Relaxed crystal structures

RbBaIn2(PO4)3 (P213), relaxed in HSE06:
{"group": "P2_13", "cell": {"a": 10.227}, "sites": [["Rb", "4a", 0.0622, 0.0622, 0.0622], ["Ba", "4a", 0.2941, 0.2941, 0.2941], ["In", "4a", 0.5862, 0.5862, 0.5862], ["In", "4a", 0.8426, 0.8426, 0.8426], ["P", "12b", 0.6238, 0.4716, 0.2699], ["O", "12b", 0.6571, 0.5037, 0.4109], ["O", "12b", 0.7477, 0.4884, 0.1878], ["O", "12b", 0.5679, 0.3313, 0.26], ["O", "12b", 0.526, 0.5699, 0.2117]]}

TlIn(PO4)F (Pna21), relaxed in HSE06:
{"group": "Pna2_1", "cell": {"a": 13.53, "b": 6.67, "c": 11.188}, "sites": [["Tl", "4a", 0.3921, 0.7912, 0.678], ["Tl", "4a", 0.1062, 0.7204, 0.9286], ["In", "4a", 0.3862, 0.4926, -0.0201], ["In", "4a", 0.2426, 0.2538, 0.7329], ["P", "4a", 0.4968, 0.3357, 0.7285], ["P", "4a", 0.1821, 0.498, 0.4784], ["O", "4a", 0.4847, 0.4861, 0.8331], ["O", "4a", 0.5079, 0.4635, 0.6137], ["O", "4a", 0.4027, 0.2091, 0.7159], ["O", "4a", 0.5872, 0.2029, 0.7481], ["F", "4a", 0.2317, 0.9914, 0.3522], ["F", "4a", 0.23, 0.0174, 0.6065], ["O", "4a", 0.117, 0.314, 0.4509], ["O", "4a", 0.1161, 0.6797, 0.5031], ["O", "4a", 0.2517, 0.5371, 0.3708], ["O", "4a", 0.2506, 0.4529, 0.5858]]}

In2(PO4)F (Pna21), relaxed in HSE06:
{"group": "Pna2_1", "cell": {"a": 13.49, "b": 6.652, "c": 11.193}, "sites": [["In", "4a", 0.4355, 0.8573, 0.5518], ["In", "4a", 0.1187, 0.7563, 0.8438], ["In", "4a", 0.3842, 0.4986, -0.0582], ["In", "4a", 0.2543, 0.2531, 0.684], ["P", "4a", 0.507, 0.3424, 0.6931], ["P", "4a", 0.1826, 0.4928, 0.4353], ["O", "4a", 0.4978, 0.4631, 0.8114], ["O", "4a", 0.5198, 0.4982, 0.5914], ["O", "4a", 0.4134, 0.2166, 0.6721], ["O", "4a", 0.5977, 0.2056, 0.6995], ["F", "4a", 0.2246, 0.9883, 0.306], ["F", "4a", 0.2381, 0.0141, 0.5606], ["O", "4a", 0.1121, 0.3142, 0.4169], ["O", "4a", 0.1197, 0.6791, 0.4646], ["O", "4a", 0.2458, 0.5297, 0.3214], ["O", "4a", 0.2585, 0.4461, 0.5341]]}

Ba3LaInP4 (P-43n), relaxed in HSE06:
{"group": "P-43n", "cell": {"a": 13.101}, "sites": [["Ba", "24i", 0.3512, 0.138, 0.0962], ["La", "8e", 0.3561, 0.3561, 0.3561], ["In", "2a", 0, 0, 0], ["In", "6c", 0.25, 0.5, 0], ["P", "8e", 0.1102, 0.1102, 0.1102], ["P", "24i", 0.1314, 0.3515, 0.3896]]}

Tl2In2(PO4)2(SO4) (P212121), relaxed in HSE06:
{"group": "P2_12_12_1", "cell": {"a": 10.233, "b": 10.288, "c": 10.356}, "sites": [["Tl", "4a", 0.0752, 0.0733, 0.0607], ["Tl", "4a", 0.3012, 0.3005, 0.2854], ["In", "4a", 0.5841, 0.5895, 0.5822], ["In", "4a", 0.8567, 0.8508, 0.8397], ["P", "4a", 0.6324, 0.4657, 0.2692], ["P", "4a", 0.2648, 0.6177, 0.4673], ["S", "4a", 0.4618, 0.2729, 0.6246], ["O", "4a", 0.6506, 0.5042, 0.4106], ["O", "4a", 0.7652, 0.4782, 0.2016], ["O", "4a", 0.579, 0.3257, 0.2586], ["O", "4a", 0.5378, 0.5574, 0.199], ["O", "4a", 0.4013, 0.6531, 0.5172], ["O", "4a", 0.1792, 0.7394, 0.4784], ["O", "4a", 0.2714, 0.5695, 0.3269], ["O", "4a", 0.2009, 0.512, 0.5494], ["O", "4a", 0.4876, 0.4105, 0.6525], ["O", "4a", 0.4903, 0.1964, 0.7415], ["O", "4a", 0.3235, 0.2561, 0.5862], ["O", "4a", 0.5459, 0.2256, 0.5206]]}

TlIn(PO4)(OH) (Pna21), relaxed in HSE06:
{"group": "Pna2_1", "cell": {"a": 13.72, "b": 6.756, "c": 11.225}, "sites": [["Tl", "4a", 0.4728, 0.859, 0.684], ["Tl", "4a", 0.1144, 0.7372, 0.958], ["In", "4a", 0.381, 0.5076, -0.0201], ["In", "4a", 0.241, 0.2529, 0.7391], ["P", "4a", 0.4973, 0.3521, 0.7331], ["P", "4a", 0.1799, 0.5036, 0.4835], ["O", "4a", 0.4864, 0.4968, 0.8388], ["O", "4a", 0.5127, 0.4764, 0.6187], ["O", "4a", 0.4035, 0.2307, 0.7174], ["O", "4a", 0.5839, 0.2116, 0.7526], ["O", "4a", 0.2327, 1.0063, 0.3469], ["O", "4a", 0.2333, 0.02, 0.6112], ["O", "4a", 0.1116, 0.3278, 0.4583], ["O", "4a", 0.119, 0.6897, 0.51], ["O", "4a", 0.248, 0.5369, 0.3757], ["O", "4a", 0.2466, 0.4554, 0.5905], ["H", "4a", 0.215, 0.1061, 0.2899], ["H", "4a", 0.234, -0.1083, 0.6478]]}
